Relaxed structures from a DFT study of the reaction Si2H6* → SiH3SiH2* + H* on Si-terminated CoSi2(111) precovered with 6.3 CH2CHCH2 per nm²

They can include metastable forms and reference structures, such as a clean host or a free molecule. Learned potentials proposed many of the starting structures, and made any amorphous part.

A slab (C21Co36H35Si72), relaxed in rev-vdW-DF2 with the first 54 atoms held:
164
Lattice="11.3475 0 0 -5.6737 9.8272 0 0 0 30" pbc="T T F"
Si 0 2.184 6
Si 3.783 2.184 6
Si 7.565 2.184 6
Si -1.891 5.46 6
Si 1.891 5.46 6
Si 5.674 5.46 6
Si -3.782 8.735 6
Si 0 8.735 6
Si 3.783 8.735 6
Co 1.891 1.092 6.772
Co 5.674 1.092 6.772
Co 9.456 1.092 6.772
Co 0 4.368 6.772
Co 3.783 4.368 6.772
Co 7.565 4.368 6.772
Co -1.891 7.643 6.772
Co 1.891 7.643 6.772
Co 5.674 7.643 6.772
Si 0 0 7.544
Si 3.783 0 7.544
Si 7.565 0 7.544
Si -1.891 3.276 7.544
Si 1.891 3.276 7.544
Si 5.674 3.276 7.544
Si -3.783 6.552 7.544
Si 0 6.552 7.544
Si 3.783 6.552 7.544
Si 1.891 1.092 9.088
Si 5.674 1.092 9.088
Si 9.456 1.092 9.088
Si 0 4.368 9.088
Si 3.783 4.368 9.088
Si 7.565 4.368 9.088
Si -1.891 7.643 9.088
Si 1.891 7.643 9.088
Si 5.674 7.643 9.088
Co 0 0 9.861
Co 3.783 0 9.861
Co 7.565 0 9.861
Co -1.891 3.276 9.861
Co 1.891 3.276 9.861
Co 5.674 3.276 9.861
Co -3.783 6.552 9.861
Co 0 6.552 9.861
Co 3.783 6.552 9.861
Si 0 2.184 10.633
Si 3.783 2.184 10.633
Si 7.565 2.184 10.633
Si -1.891 5.46 10.633
Si 1.891 5.46 10.633
Si 5.674 5.46 10.633
Si -3.782 8.735 10.633
Si 0 8.735 10.633
Si 3.783 8.735 10.633
Si 5.657 3.256 12.132
Si 3.8 6.539 12.134
Si 1.898 9.809 12.123
Si 1.85 3.243 12.153
Si -1.883 3.303 12.168
Si -3.745 6.538 12.166
Si -0.049 6.502 12.17
Si -5.649 9.804 12.171
Si -1.941 9.775 12.153
Co 1.879 5.431 12.903
Co -0.036 8.701 12.878
Co 3.716 2.133 12.982
Co 7.525 2.15 12.992
Co 5.663 5.426 13.01
Co 3.758 8.706 13.007
Co -0.036 2.195 13.076
Co -1.892 5.479 13.2
Co -3.742 8.663 13.178
Si 5.634 1.044 13.46
Si 9.433 1.067 13.523
Si 3.758 4.347 13.508
Si 1.851 7.618 13.472
Si 1.849 1.057 13.6
Si 7.554 4.333 13.556
Si 5.654 7.62 13.559
Si 0.055 4.41 13.717
Si -1.776 7.686 13.841
Si 4.433 2.534 15.189
Si 2.464 5.749 15.211
Si 0.362 8.977 15.161
Si 8.165 2.461 15.273
Si 6.278 5.767 15.305
Si 4.354 9.048 15.321
Si 0.637 2.558 15.357
Si -1.325 5.774 15.49
Si -3.171 9.034 15.492
Co 6.301 1.357 15.552
Co 10.109 1.425 15.61
Co 4.395 4.709 15.639
Co 2.397 8.009 15.59
Co 2.557 1.441 15.675
Co 8.164 4.635 15.689
Co 6.259 7.957 15.675
Co 0.618 4.745 16.067
Co -1.355 7.933 16.393
Si 0.665 6.939 16.512
Si 8.137 0.321 16.62
Si 4.449 0.5 16.619
Si 2.609 3.586 16.627
Si 6.268 3.555 16.612
Si 4.319 6.878 16.612
Si 0.601 0.366 16.674
Si -1.356 3.519 16.665
Si -3.346 6.758 16.787
C 0.652 4.318 18.15
C -0.332 7.609 18.255
C -1.464 8.527 18.346
H 6.751 2.11 18.428
C -0.565 3.439 18.405
C 2.02 3.711 18.435
H 6.573 5.771 18.415
H 2.815 6.279 18.354
C 3.672 6.974 18.45
H 9.571 0.03 18.506
C 4.437 0.17 18.489
C 8.603 0.557 18.507
H -0.26 2.394 18.525
C 6.372 3.142 18.497
H 3.24 7.976 18.529
H 8.847 1.628 18.6
C 7.428 6.445 18.603
H 0.612 8.084 18.567
H 5.753 8.84 18.592
H -3.909 9.341 18.613
C -4.937 9.729 18.578
H 0.549 5.276 18.665
H -0.526 6.668 18.781
H 1.963 2.733 18.935
H 4.244 2.731 18.854
H -2.33 8.127 18.872
H 5.376 0.428 18.999
H 3.603 0.681 18.983
H 7.166 3.729 18.98
H 2.659 4.37 19.039
H 6.998 7.354 19.04
H -2.508 4.886 19.207
C 5.146 3.112 19.335
H -1.133 3.716 19.305
C -2.981 5.805 19.557
C 7.82 0.119 19.699
H 4.854 5.629 19.724
C 4.443 6.638 19.674
C 0.471 0.682 19.819
H 1.868 8.888 19.758
H -0.565 0.985 20.002
C 5.08 3.463 20.624
H 2.419 0.653 20.691
C 7.509 0.896 20.744
C 4.621 7.45 20.724
C 1.371 0.953 20.774
H 7.779 1.955 20.772
C -2.682 6.26 20.781
H 4.217 8.465 20.758
H 4.147 3.389 21.186
H 5.951 3.859 21.156
H -3.131 7.177 21.175
H -1.977 5.734 21.427
H 6.966 0.502 21.604
H 5.188 7.12 21.597
H 1.085 1.485 21.682
